Relaxed structures from a DFT study of interstitial H near the interface of amorphous Hf0.5Zr0.5O2 on amorphous SiO2

They can include metastable forms and reference structures, such as a clean host or a free molecule. Learned potentials proposed many of the starting structures, and made any amorphous part.

A periodic cell (HHf20O150Si35Zr20, charge -1), relaxed in r2SCAN:
226
Lattice="11 0 0 0 11 0 0 0 24.4819" pbc="T T T"
O 7.046 3.711 0.065
Si 7.996 2.388 0.188
Hf 8.013 7.341 0.158
Zr 3.271 10.758 0.246
O 0.745 8.696 0.453
O 1.198 3.277 0.556
O 7.022 1.268 0.915
Hf 4.304 7.602 0.93
O 9.306 2.801 1.087
Zr 10.601 4.657 1.166
O 6.226 7.963 1.238
O 1.56 0.272 1.263
Hf 10.777 10.303 1.267
O 9.05 8.735 1.376
O 8.683 5.856 1.508
Zr 7.277 10.104 1.487
O 3.967 0.87 1.883
O 3.366 9.253 1.923
O 9.066 0.169 1.981
Zr 2.222 2.128 2.1
O 0.625 5.927 2.303
O 4.206 3.349 2.494
O 3.425 6.709 2.503
Hf 5.676 1.946 2.72
O 0.232 9.12 2.948
O 5.852 10.803 2.934
O 0.231 1.584 3.002
O 7.392 3.002 2.989
Hf 9.28 1.919 3.127
O 9.818 4.145 3.235
Hf 7.873 4.983 3.244
Hf 1.677 7.662 3.292
O 7.553 9.125 3.293
O 1.675 3.587 3.436
Zr 9.359 8.264 3.417
O 5.947 5.467 3.65
Zr 3.722 10.468 3.551
Zr 3.947 5.027 3.685
O 2.56 1.035 3.962
O 8.367 6.649 4.336
O 8.224 0.609 4.37
Zr 0.369 5.033 4.384
O 10.954 7.154 4.477
O 5.357 1.7 4.65
O 2.192 6.02 4.648
O 2.733 8.793 4.56
Zr 6.718 10.094 4.884
Hf 1.143 2.025 5.039
O 10.02 2.37 5.214
O 9.267 9.101 5.317
O 4.718 10.173 5.251
O 3.881 3.891 5.366
O 7.653 4.418 5.44
O 6.171 8.153 5.478
O 4.465 6.302 5.633
O 0.322 0.19 5.667
Zr 6.516 6.198 5.767
O 1.271 3.912 5.865
Zr 9.241 0.364 6.112
O 10.179 5.341 6.096
Hf 4.153 8.379 6.211
Zr 9.849 7.353 6.312
Hf 4.477 2.208 6.388
Zr 9.073 3.644 6.639
Hf 2.768 5.183 6.649
O 2.451 1.657 6.65
O 7.332 10.658 6.723
O 8.056 6.795 7.111
O 8.425 1.835 7.227
O 0.526 8.047 7.195
Zr 0.921 10.101 7.214
O 2.863 9.74 7.372
O 3.172 7.039 7.521
O 4.917 0.576 7.565
O 5.95 2.922 7.601
O 9.869 10.3 7.783
O 5.13 8.734 7.941
O 3.458 3.71 7.975
O 0.04 3.046 8.088
O 1.281 5.516 8.085
O 5.841 5.78 8.107
Zr 6.793 1.004 8.303
Zr 1.883 2.243 8.604
O 8.803 4.254 8.558
O 0.965 0.434 8.704
Hf 1.7 7.412 8.894
Hf 7.799 6.059 9.009
Hf 4.062 10.37 9.025
Hf 5.131 4.019 9.29
Zr 10.847 4.632 9.313
O 9.799 6.515 9.313
Hf 4.924 7.385 9.405
O 3.395 1.282 9.565
O 6.088 10.454 9.619
O 8.469 1.132 9.744
O 3.214 8.526 9.71
O 0.459 8.915 9.674
Zr 10.137 10.815 9.784
O 6.943 7.608 9.858
O 3.803 5.804 9.98
O 6.002 2.228 10.055
O 6.87 4.676 10.24
O 1.442 3.549 10.37
O 1.109 6.262 10.572
Hf 7.973 2.963 10.659
O 9.102 9.306 10.764
O 9.885 3.683 10.974
Zr 10.421 7.678 10.994
O 0.001 0.917 11.127
O 4.054 3.65 11.068
Zr 7.069 9.393 11.091
O 5.124 8.315 11.378
O 3.935 10.594 11.352
Hf 4.338 1.669 11.531
Hf 2.643 5.049 11.518
Hf 0.325 2.618 11.977
O 8.945 6.661 12.004
O 7.187 10.924 12.183
Si 4.199 9.306 12.292
O 2.462 1.922 12.438
O 7.711 2.688 12.495
O 0.381 7.85 12.681
O 5.587 1.611 12.939
O 1.046 4.369 13.061
O 3.518 5.893 13.088
O 7.269 8.238 13.141
O 2.921 8.696 13.082
Si 7.288 1.222 13.242
Si 8.391 7.069 13.444
H 8.775 0.942 13.471
O 5.188 9.718 13.538
Si 1.925 1.453 13.92
O 0.393 1.923 13.855
O 2.046 10.88 14.101
Si 0.077 7.605 14.237
O 7.716 5.864 14.281
Si 6.148 8.675 14.295
O 9.667 4.167 14.365
O 9.475 7.79 14.421
Si 0.266 4.572 14.515
Si 4.334 6.022 14.468
O 5.367 7.289 14.547
Si 2.328 9.357 14.451
O 5.067 4.587 14.712
O 0.458 6.15 14.787
O 6.962 0.924 14.863
O 2.838 2.194 15.01
O 0.979 8.682 15.022
Si 8.414 4.753 15.238
O 6.989 9.371 15.495
O 3.402 9.277 15.66
O 3.453 6.264 15.833
O 7.233 3.808 15.862
O 0.726 3.884 15.908
Si 7.534 10.888 15.918
Si 5.612 3.89 16.075
O 9.133 0.014 16.274
O 4.951 2.45 16.447
Si 3.4 1.996 16.506
O 9.147 5.434 16.512
O 3.07 0.501 17
O 0.27 1.451 16.955
Si 3.351 9.93 17.132
Si 0.884 2.954 17.212
O 5.073 4.827 17.316
Si 4.164 6.181 17.292
O 6.901 0.225 17.367
Si 9.931 0.701 17.509
O 2.482 2.907 17.494
O 5.24 7.353 17.601
O 4.755 9.845 17.843
Si 8.914 5.741 18.067
O 2.351 9.066 18.066
O 9.112 1.865 18.324
O 7.572 6.553 18.257
O 3.027 6.442 18.425
Si 6.128 10.333 18.429
O 0.147 3.499 18.563
O 10.155 6.61 18.605
Si 6.383 7.466 18.74
O 10.26 10.592 18.659
O 6.928 8.984 18.83
O 8.709 4.387 18.914
Si 2.573 7.853 19.125
Si 9.676 3.134 19.164
O 5.873 0.219 19.739
O 1.192 7.606 19.863
Si 10.642 7.256 19.992
O 5.863 6.978 20.203
Si 9.843 10.235 20.186
O 3.646 8.33 20.263
O 9.854 8.63 20.349
O 8.372 10.781 20.568
O 9.658 2.867 20.779
Si 6.971 0.52 20.865
O 7.173 2.108 20.935
O 10.418 6.179 21.192
Si 4.7 7.52 21.196
O 10.891 10.943 21.212
Si 8.349 2.865 21.741
O 3.887 6.29 21.857
O 7.801 4.339 22.104
O 6.333 0.012 22.251
O 5.393 8.517 22.298
Si 0.411 0.329 22.687
O 0.985 1.865 22.698
O 1.024 7.482 22.67
O 5.189 4.23 22.783
Si 10.637 6.579 22.753
O 2.583 4.109 22.897
Si 3.861 5.14 23.013
O 1.705 10.265 22.995
Si 6.105 9.707 23.142
O 8.55 2.072 23.158
Si 6.682 4.639 23.248
O 9.408 7.447 23.273
Si 1.956 2.797 23.626
O 6.759 6.178 23.638
Si 1.583 8.663 23.585
O 10.764 5.335 23.794
O 10.41 0.01 23.885
O 7.48 9.304 23.899
O 3.162 8.595 23.957
O 3.091 1.79 24.206
O 3.921 5.906 24.428
O 5.231 10.185 24.442

A periodic cell (HHf20O150Si35Zr20, net moment 1 μB), relaxed in r2SCAN:
226
Lattice="11 0 0 0 11 0 0 0 24.4819" pbc="T T T"
O 5.214 10.242 0
O 6.943 3.704 0.072
Hf 7.973 7.358 0.127
Si 7.902 2.386 0.169
Zr 3.24 10.82 0.177
O 0.618 8.774 0.467
O 1.143 3.266 0.573
O 6.943 1.28 0.941
Hf 4.257 7.655 0.885
O 9.236 2.805 1.034
Zr 10.538 4.663 1.138
O 1.577 0.29 1.234
O 6.185 8.005 1.227
Hf 10.752 10.415 1.34
O 8.974 8.731 1.4
O 8.662 5.849 1.456
Zr 7.216 10.095 1.49
O 3.931 0.913 1.853
O 3.308 9.253 1.935
O 8.972 0.172 2.006
Zr 2.176 2.123 2.087
O 0.614 5.899 2.312
O 4.152 3.386 2.504
O 3.409 6.733 2.477
Hf 5.637 1.976 2.678
O 0.157 1.469 2.899
O 5.791 10.825 2.936
O 7.349 3.038 2.969
O 0.22 9.16 2.965
Hf 9.229 1.929 3.103
O 9.787 4.147 3.205
Hf 7.853 5.016 3.196
Hf 1.679 7.702 3.28
O 7.522 9.189 3.345
Zr 9.331 8.322 3.431
O 1.557 3.488 3.529
Zr 3.704 10.471 3.52
O 5.956 5.559 3.588
Zr 4.009 5.101 3.652
O 2.507 1.009 3.922
Zr 0.357 5.045 4.331
O 8.367 6.687 4.294
O 8.204 0.658 4.407
O 10.979 7.18 4.459
O 5.397 1.715 4.639
O 2.213 5.988 4.641
O 2.763 8.775 4.572
Zr 6.674 10.205 4.891
Hf 1.137 1.972 5.048
O 10.036 2.38 5.146
O 3.92 3.918 5.336
O 4.665 10.256 5.28
O 7.618 4.473 5.386
O 9.303 9.128 5.361
O 6.177 8.245 5.497
O 4.512 6.364 5.599
O 0.324 0.18 5.701
Zr 6.598 6.287 5.784
O 1.339 3.886 5.908
O 10.197 5.341 6.012
Zr 9.247 0.346 6.143
Hf 4.197 8.45 6.213
Zr 9.954 7.395 6.306
Hf 4.548 2.245 6.367
Zr 9.053 3.659 6.524
O 2.513 1.615 6.606
Hf 2.914 5.268 6.615
O 7.338 10.708 6.746
O 8.157 6.88 7.09
O 8.503 1.866 7.25
O 0.584 8.213 7.167
Zr 0.927 10.252 7.343
O 2.844 9.712 7.533
O 4.949 0.651 7.638
O 6.037 2.952 7.581
O 0.194 3.179 7.646
O 3.399 7.051 7.605
O 1.316 5.708 7.838
O 3.558 3.758 7.943
O 5.205 8.873 7.928
O 9.911 10.425 7.896
O 6.029 5.833 8.033
Zr 6.867 1.065 8.331
O 8.96 4.365 8.409
Zr 2.025 2.3 8.556
O 0.956 0.613 8.849
Hf 1.808 7.583 8.779
Hf 7.934 6.109 9.006
Zr 10.97 4.736 9.069
Hf 4.19 10.398 9.087
O 9.955 6.638 9.192
Hf 5.253 4.054 9.306
Hf 5.059 7.451 9.347
O 3.443 1.335 9.63
O 0.574 9.023 9.73
O 6.246 10.486 9.657
O 8.545 1.197 9.77
O 7.067 7.694 9.814
O 3.339 8.532 9.776
O 4.154 5.791 9.927
O 1.349 3.502 10.045
Zr 10.239 10.936 9.968
O 6.112 2.284 10.09
O 7.029 4.682 10.203
O 1.3 6.309 10.317
Hf 8.08 2.955 10.717
O 9.918 3.86 10.792
Zr 10.562 7.639 10.944
O 9.24 9.324 10.878
O 4.057 3.704 11.076
Zr 7.195 9.397 11.1
O 4.143 10.659 11.336
O 10.85 1.124 11.373
O 5.231 8.361 11.373
Hf 4.133 1.762 11.591
Hf 2.876 5.411 11.571
O 8.958 6.586 11.741
Hf 0.392 2.987 11.927
Si 4.287 9.353 12.29
O 7.357 10.916 12.328
O 2.362 1.652 12.555
O 7.914 2.473 12.57
O 1.748 4.276 12.566
O 0.646 7.204 12.552
O 5.47 1.647 13.015
O 2.86 9.013 12.974
O 3.7 6.313 13.144
O 7.372 8.101 13.055
Si 7.027 1.247 13.189
H 10.408 4.107 13.191
Si 8.466 6.862 13.245
O 5.283 9.621 13.572
Si 1.712 1.32 14.02
O 0.441 2.369 14.054
O 7.825 5.615 14.052
Si 0.221 7.041 14.104
O 1.261 10.768 14.117
O 9.649 7.49 14.153
Si 6.343 8.616 14.256
Si 2.065 9.369 14.361
Si 4.392 6.203 14.59
O 7.429 0.976 14.734
Si 10.894 3.938 14.732
O 0.36 5.552 14.685
O 5.63 7.267 14.739
O 4.855 4.651 14.774
O 1.093 8.184 14.856
O 9.32 3.728 15.144
O 2.759 1.683 15.16
O 7.269 9.383 15.324
Si 8.196 4.822 15.439
O 3.134 9.603 15.544
Si 7.751 10.861 15.84
O 3.548 6.55 15.956
Si 5.362 3.92 16.141
O 6.957 4.035 16.098
O 0.575 3.684 16.219
O 4.926 2.379 16.31
O 9.308 10.923 16.294
O 8.716 5.913 16.531
Si 3.439 1.841 16.612
Si 3.424 9.889 17.094
O 6.933 0.138 17.202
O 0.453 1.198 17.152
O 3.402 0.455 17.4
Si 0.956 2.744 17.444
O 4.649 4.654 17.401
Si 4.157 6.191 17.43
O 4.932 9.474 17.433
Si 10.045 0.528 17.608
O 2.564 2.808 17.556
O 5.525 6.984 17.753
Si 8.958 5.774 18.12
O 2.433 9.088 18.073
Si 6.174 10.139 18.198
O 9.19 1.688 18.369
O 8.957 4.233 18.546
O 3.079 6.559 18.571
O 10.287 6.574 18.571
O 7.055 8.869 18.686
O 10.24 10.379 18.732
O 0.308 3.165 18.875
O 7.772 6.39 18.989
Si 6.524 7.359 18.951
Si 9.724 2.99 19.183
Si 2.569 7.961 19.223
O 5.804 0.007 19.512
O 1.155 7.758 19.904
Si 10.648 7.237 19.999
Si 9.733 10.122 20.251
O 5.839 7.156 20.397
O 3.598 8.464 20.39
O 9.752 8.52 20.438
O 8.243 10.669 20.538
Si 6.806 0.373 20.72
O 6.985 1.968 20.845
O 9.442 2.852 20.776
O 10.482 6.126 21.179
Si 4.593 7.574 21.316
O 10.71 10.915 21.284
Si 8.108 2.775 21.687
O 3.751 6.295 21.829
O 7.561 4.25 22.042
O 6.109 10.861 22.085
O 5.241 8.417 22.56
Si 0.287 0.368 22.718
O 0.865 1.903 22.686
Si 10.617 6.571 22.736
O 0.97 7.521 22.705
O 5.037 4.249 22.842
O 2.439 4.154 22.892
Si 3.718 5.176 23.012
O 1.594 10.318 22.996
O 8.339 2.01 23.119
O 9.348 7.402 23.231
Si 6.033 9.695 23.169
Si 6.55 4.626 23.258
Si 1.859 2.818 23.603
Si 1.471 8.733 23.613
O 6.706 6.156 23.663
O 10.75 5.336 23.787
O 7.446 9.342 23.873
O 10.335 0.108 23.969
O 3.055 8.69 23.984
O 3.031 1.818 24.127
O 3.786 5.977 24.407

A periodic cell (HHf20O150Si35Zr20, charge +1), relaxed in r2SCAN:
226
Lattice="11 0 0 0 11 0 0 0 24.4819" pbc="T T T"
O 7.056 3.706 0.101
Hf 8.021 7.354 0.14
Si 8.007 2.383 0.213
Zr 3.276 10.745 0.267
O 0.766 8.66 0.472
O 1.196 3.285 0.573
Hf 4.316 7.581 0.942
O 7.039 1.262 0.954
O 9.321 2.803 1.106
Zr 10.616 4.665 1.171
O 6.235 7.986 1.246
O 1.556 0.255 1.312
Hf 10.783 10.266 1.257
O 9.05 8.728 1.395
O 8.694 5.854 1.488
Zr 7.284 10.099 1.497
O 3.972 0.859 1.906
O 3.373 9.236 1.94
O 9.099 0.164 2.006
Zr 2.239 2.129 2.095
O 0.628 5.934 2.341
O 4.224 3.33 2.496
O 3.42 6.69 2.518
Hf 5.692 1.93 2.724
O 0.256 1.643 3.049
O 7.402 2.998 2.994
O 0.234 9.104 2.971
O 5.846 10.797 2.952
Hf 9.291 1.921 3.126
Hf 7.867 4.978 3.182
O 9.815 4.162 3.253
Hf 1.675 7.65 3.302
O 7.566 9.147 3.324
O 1.74 3.624 3.45
Zr 9.361 8.268 3.438
O 5.934 5.467 3.618
Zr 3.708 10.459 3.558
Zr 3.922 4.997 3.664
O 2.579 1.047 3.983
O 8.33 6.642 4.317
O 8.227 0.617 4.391
Zr 0.371 5.028 4.403
O 10.94 7.139 4.514
O 2.742 8.776 4.584
O 5.413 1.698 4.682
O 2.193 6.019 4.685
Zr 6.702 10.132 4.884
Hf 1.145 2.031 5.027
O 10.013 2.381 5.233
O 4.697 10.199 5.278
O 3.927 3.903 5.399
O 7.605 4.407 5.424
O 9.28 9.09 5.361
O 6.164 8.195 5.484
O 4.479 6.326 5.643
O 0.329 0.209 5.714
Zr 6.527 6.229 5.663
O 1.297 3.897 5.891
Zr 9.244 0.374 6.12
O 10.174 5.319 6.127
Hf 4.156 8.393 6.208
Zr 9.844 7.342 6.34
Hf 4.511 2.207 6.387
Zr 9.009 3.651 6.6
Hf 2.799 5.196 6.639
O 2.483 1.641 6.657
O 7.328 10.66 6.75
O 8.024 6.75 7.103
O 8.419 1.835 7.24
O 0.522 8.064 7.223
Zr 0.901 10.119 7.263
O 2.842 9.731 7.413
O 4.915 0.576 7.606
O 3.214 7.035 7.567
O 5.962 2.902 7.673
O 9.862 10.335 7.831
O 3.469 3.722 8.008
O 5.131 8.767 7.969
O 0.053 3.025 8.121
O 1.292 5.526 8.087
O 5.813 5.76 8.208
Zr 6.808 0.97 8.298
Zr 1.893 2.265 8.529
O 8.806 4.249 8.555
O 0.97 0.45 8.791
Hf 1.702 7.428 8.886
Hf 7.788 6.034 9.009
Hf 4.05 10.349 9.028
Hf 5.135 4.018 9.318
Zr 10.839 4.657 9.258
O 9.795 6.536 9.278
Hf 4.928 7.381 9.393
O 3.38 1.289 9.588
O 8.456 1.14 9.75
O 3.208 8.516 9.741
O 0.457 8.938 9.706
O 6.092 10.458 9.697
Zr 10.155 10.808 9.822
O 6.958 7.61 9.875
O 3.809 5.806 10.034
O 5.978 2.212 10.167
O 6.9 4.626 10.283
O 1.42 3.556 10.392
O 1.093 6.261 10.573
Hf 7.979 2.91 10.68
O 9.085 9.285 10.756
O 9.856 3.72 10.973
Zr 10.417 7.663 10.989
O 4.004 3.64 11.108
Zr 7.071 9.363 11.097
O 10.816 0.925 11.305
O 5.127 8.305 11.372
O 3.903 10.585 11.37
Hf 4.247 1.669 11.453
Hf 2.649 5.098 11.515
Hf 0.308 2.693 11.888
O 8.969 6.611 12
Si 4.191 9.282 12.282
O 7.362 10.889 12.298
O 2.372 1.875 12.44
O 7.86 2.436 12.554
O 0.376 7.845 12.686
O 5.429 1.558 13.017
O 3.475 5.886 13.127
O 7.261 8.175 13.105
O 2.934 8.659 13.092
Si 6.995 1.194 13.167
O 0.997 4.218 13.166
Si 8.393 7.021 13.43
O 5.217 9.71 13.501
Si 1.978 1.37 13.924
O 0.351 1.783 13.933
O 2.004 10.811 14.115
Si 0.059 7.582 14.235
O 7.728 5.814 14.269
Si 6.162 8.647 14.262
H 10.725 1.2 14.381
O 9.644 4.075 14.432
O 9.457 7.778 14.408
Si 4.319 6.017 14.495
O 5.362 7.283 14.544
Si 2.336 9.284 14.472
Si 0.225 4.541 14.591
O 7.426 0.928 14.707
O 5.061 4.584 14.724
O 0.42 6.119 14.777
O 2.816 2.167 15.007
O 0.981 8.629 15.04
Si 8.396 4.726 15.275
O 7.04 9.386 15.411
O 3.425 9.248 15.656
O 7.214 3.783 15.882
O 3.455 6.264 15.863
Si 7.671 10.845 15.862
O 0.714 3.857 15.965
Si 5.596 3.885 16.093
O 9.253 10.943 16.285
O 4.957 2.416 16.399
Si 3.408 1.968 16.509
O 9.135 5.432 16.522
O 3.07 0.471 16.969
O 0.305 1.425 16.951
Si 3.386 9.906 17.133
O 6.932 0.25 17.23
Si 0.91 2.929 17.268
O 5.051 4.798 17.336
Si 4.173 6.175 17.326
O 2.514 2.886 17.5
Si 10 0.65 17.563
O 5.263 7.342 17.599
O 4.815 9.862 17.787
Si 8.919 5.711 18.092
O 2.4 9.051 18.076
O 7.57 6.505 18.293
Si 6.203 10.353 18.34
O 9.157 1.808 18.35
O 3.051 6.436 18.464
O 0.183 3.439 18.623
O 10.162 6.577 18.621
Si 6.417 7.488 18.729
O 7.011 8.997 18.706
O 10.331 10.542 18.692
O 8.733 4.332 18.901
Si 9.697 3.09 19.203
Si 2.59 7.849 19.158
O 5.968 0.244 19.644
O 1.19 7.611 19.857
Si 10.651 7.231 20.006
O 5.9 7.071 20.209
Si 9.878 10.198 20.221
O 3.645 8.337 20.302
O 9.85 8.594 20.372
O 8.413 10.773 20.568
Si 7.004 0.51 20.837
O 9.672 2.843 20.813
O 7.193 2.097 20.943
O 10.445 6.153 21.205
Si 4.717 7.53 21.219
O 10.931 10.907 21.233
Si 8.356 2.848 21.771
O 3.93 6.268 21.852
O 7.818 4.323 22.137
O 6.321 10.976 22.189
O 5.392 8.498 22.353
Si 0.435 0.318 22.706
O 0.999 1.855 22.716
O 1.044 7.485 22.667
O 5.204 4.207 22.808
Si 10.66 6.579 22.759
O 2.596 4.1 22.906
Si 3.879 5.126 23.017
O 1.73 10.26 23.036
Si 6.109 9.718 23.145
O 8.546 2.048 23.186
Si 6.692 4.626 23.275
O 9.427 7.449 23.273
Si 1.959 2.8 23.643
Si 1.606 8.648 23.602
O 6.765 6.167 23.661
O 10.792 5.346 23.813
O 7.489 9.325 23.908
O 10.422 10.992 23.893
O 3.184 8.584 23.981
O 3.076 1.796 24.269
O 3.931 5.897 24.433
O 5.243 10.232 24.438

A periodic cell (HHf20O150Si35Zr20, charge -1), relaxed in r2SCAN:
226
Lattice="11 0 0 0 11 0 0 0 24.4819" pbc="T T T"
O 7.044 3.689 0.076
Si 8.041 2.393 0.178
Hf 7.989 7.384 0.161
Zr 3.249 10.737 0.29
O 0.741 8.611 0.485
O 1.151 3.321 0.588
O 7.087 1.242 0.879
Hf 4.286 7.566 0.977
O 9.329 2.824 1.099
Zr 10.569 4.72 1.162
O 6.199 8.038 1.266
Hf 10.759 10.208 1.281
O 1.503 0.237 1.367
O 8.658 5.796 1.386
O 9.024 8.705 1.459
Zr 7.328 10.134 1.539
O 3.934 0.871 1.916
O 3.435 9.276 1.91
O 9.132 0.191 2.038
Zr 2.2 2.15 2.119
O 0.556 5.969 2.388
O 4.172 3.324 2.47
O 3.356 6.716 2.547
Hf 5.657 1.944 2.702
O 7.387 2.961 2.943
O 5.862 10.844 2.923
O 0.212 9.087 3.024
O 0.266 1.732 3.09
Hf 7.793 4.954 3.089
Hf 9.306 1.964 3.163
O 9.771 4.194 3.241
Hf 1.619 7.619 3.389
O 7.616 9.249 3.403
O 1.768 3.694 3.474
O 5.857 5.444 3.506
Zr 9.368 8.297 3.632
Zr 3.67 10.487 3.563
Zr 3.834 4.972 3.664
O 2.573 1.098 4.012
O 8.233 6.642 4.154
O 8.277 0.654 4.44
Zr 0.3 5.046 4.464
O 2.713 8.824 4.571
O 5.407 1.735 4.659
O 2.169 6.039 4.73
O 10.918 7.127 4.655
Zr 6.685 10.226 4.911
Hf 1.147 2.098 5.083
O 4.686 10.245 5.241
O 10.008 2.49 5.269
O 7.544 4.415 5.313
O 3.898 3.943 5.406
O 6.155 8.269 5.425
Zr 6.55 6.308 5.538
O 9.3 9.007 5.556
O 0.319 0.258 5.67
O 4.513 6.345 5.695
O 1.276 3.967 5.929
Zr 9.273 0.398 6.188
O 10.105 5.307 6.198
Hf 4.156 8.427 6.212
Hf 4.492 2.251 6.383
Zr 8.858 3.71 6.618
O 2.469 1.714 6.688
Hf 2.793 5.24 6.711
Zr 9.859 7.276 6.706
O 7.361 10.671 6.776
O 7.877 6.636 7.103
O 2.945 9.866 7.234
Zr 1.008 10.122 7.162
O 8.443 1.855 7.269
O 0.635 8.115 7.333
O 4.936 0.643 7.556
O 6.014 2.934 7.616
O 3.193 7.091 7.612
O 5.112 8.823 7.93
O 9.976 10.37 7.856
O 3.48 3.741 8.024
O 0.06 3.007 8.193
O 1.303 5.527 8.161
Zr 6.822 0.991 8.325
O 5.678 5.742 8.488
Zr 1.874 2.278 8.642
O 8.76 4.239 8.611
O 1.179 0.334 8.764
O 9.817 6.628 8.846
Hf 4.013 10.457 8.975
Hf 1.686 7.389 9.098
Hf 7.763 6.083 9.187
Hf 5.197 3.912 9.307
Zr 10.786 4.674 9.282
Hf 4.811 7.445 9.348
O 3.472 1.395 9.637
O 3.124 8.744 9.644
O 6.038 10.508 9.642
O 8.483 1.066 9.739
O 6.851 7.77 9.678
Zr 10.257 10.703 9.846
O 0.435 8.865 9.927
O 6.046 2.174 10.139
O 3.323 6.202 10.135
O 6.906 4.543 10.329
O 1.439 3.594 10.426
Hf 8.072 2.871 10.647
O 0.799 6.223 10.72
O 9.046 9.247 10.748
O 9.877 3.743 11.008
Zr 7.037 9.399 11.005
O 10.976 1.028 11.075
O 4.059 3.775 11.059
O 8.538 6.392 11.2
Zr 10.395 7.695 11.29
O 5.083 8.326 11.292
Hf 4.255 1.743 11.538
O 3.985 10.67 11.457
Hf 2.552 5.098 11.583
Hf 0.314 2.686 12.019
O 7.408 10.892 12.226
Si 4.259 9.315 12.293
O 2.449 1.991 12.485
O 7.991 2.411 12.534
Si 8.224 6.555 12.791
O 0.347 8.451 12.819
O 7.343 7.964 12.886
O 5.543 1.617 13.014
Si 7.1 1.185 13.129
O 0.994 4.42 13.147
O 3.499 5.893 13.142
O 3.063 8.657 13.136
O 9.724 6.858 13.219
O 5.421 9.615 13.43
O 0.355 1.839 13.841
O 7.584 5.486 13.811
Si 1.892 1.401 13.937
O 2.11 10.836 14.029
Si 6.357 8.5 14.127
Si 10.939 7.799 14.326
O 9.689 4.202 14.53
Si 4.365 6.006 14.483
O 5.513 7.187 14.501
Si 2.416 9.327 14.482
O 7.54 0.85 14.648
Si 0.257 4.737 14.605
O 5.013 4.529 14.72
O 0.427 6.303 14.865
O 2.79 2.116 15.058
Si 8.298 4.779 15.118
H 9.807 8.386 15.053
O 1.173 8.611 15.136
O 7.3 9.232 15.225
O 3.561 9.374 15.655
O 7.215 3.756 15.785
Si 7.753 10.728 15.764
O 3.571 6.33 15.876
O 0.776 3.986 15.955
Si 5.606 3.842 16.065
O 8.677 5.824 16.324
O 4.972 2.388 16.409
O 9.262 10.852 16.363
Si 3.416 1.954 16.532
O 0.328 1.48 16.887
O 6.787 0.07 17.002
O 3.143 0.484 17.115
Si 0.941 2.981 17.202
Si 3.411 9.902 17.169
O 5.126 4.775 17.323
Si 4.32 6.196 17.309
Si 10.079 0.646 17.52
O 2.535 2.914 17.499
O 5.5 7.286 17.53
Si 8.85 5.774 17.94
O 2.369 9.025 18.046
O 4.758 9.74 17.998
O 9.186 1.746 18.338
Si 6.205 10.315 18.279
O 8.746 4.258 18.466
O 3.249 6.495 18.484
O 10.191 6.502 18.475
O 0.206 3.444 18.579
O 7.675 6.501 18.714
O 7.072 9.016 18.721
O 10.513 10.59 18.675
Si 6.47 7.512 18.804
Si 9.69 3.113 19.063
Si 2.6 7.846 19.14
O 6.111 0.345 19.496
O 1.201 7.441 19.758
Si 10.639 7.172 19.881
O 5.778 7.165 20.22
O 9.908 8.585 20.221
Si 9.974 10.196 20.154
O 3.512 8.385 20.389
O 8.518 10.805 20.489
Si 7.096 0.515 20.744
O 9.605 3.031 20.692
O 7.216 2.101 20.944
O 10.378 6.174 21.146
Si 4.619 7.579 21.263
O 10.977 10.853 21.255
Si 8.352 2.931 21.724
O 3.872 6.286 21.891
O 6.392 10.893 22.043
O 7.748 4.376 22.11
O 5.344 8.503 22.398
O 0.964 7.547 22.615
Si 0.416 0.296 22.738
O 0.948 1.848 22.748
Si 10.592 6.612 22.704
O 5.162 4.222 22.823
O 2.555 4.092 22.912
Si 3.83 5.129 23.043
O 8.623 2.146 23.139
Si 6.096 9.752 23.114
O 1.721 10.26 23.091
O 9.343 7.462 23.228
Si 6.651 4.646 23.287
Si 1.579 8.63 23.614
Si 1.905 2.808 23.671
O 6.707 6.177 23.716
O 10.769 5.4 23.782
O 7.445 9.361 23.938
O 10.389 10.949 23.908
O 3.151 8.539 23.997
O 3.01 1.807 24.312
O 5.175 10.368 24.302
O 3.878 5.871 24.472
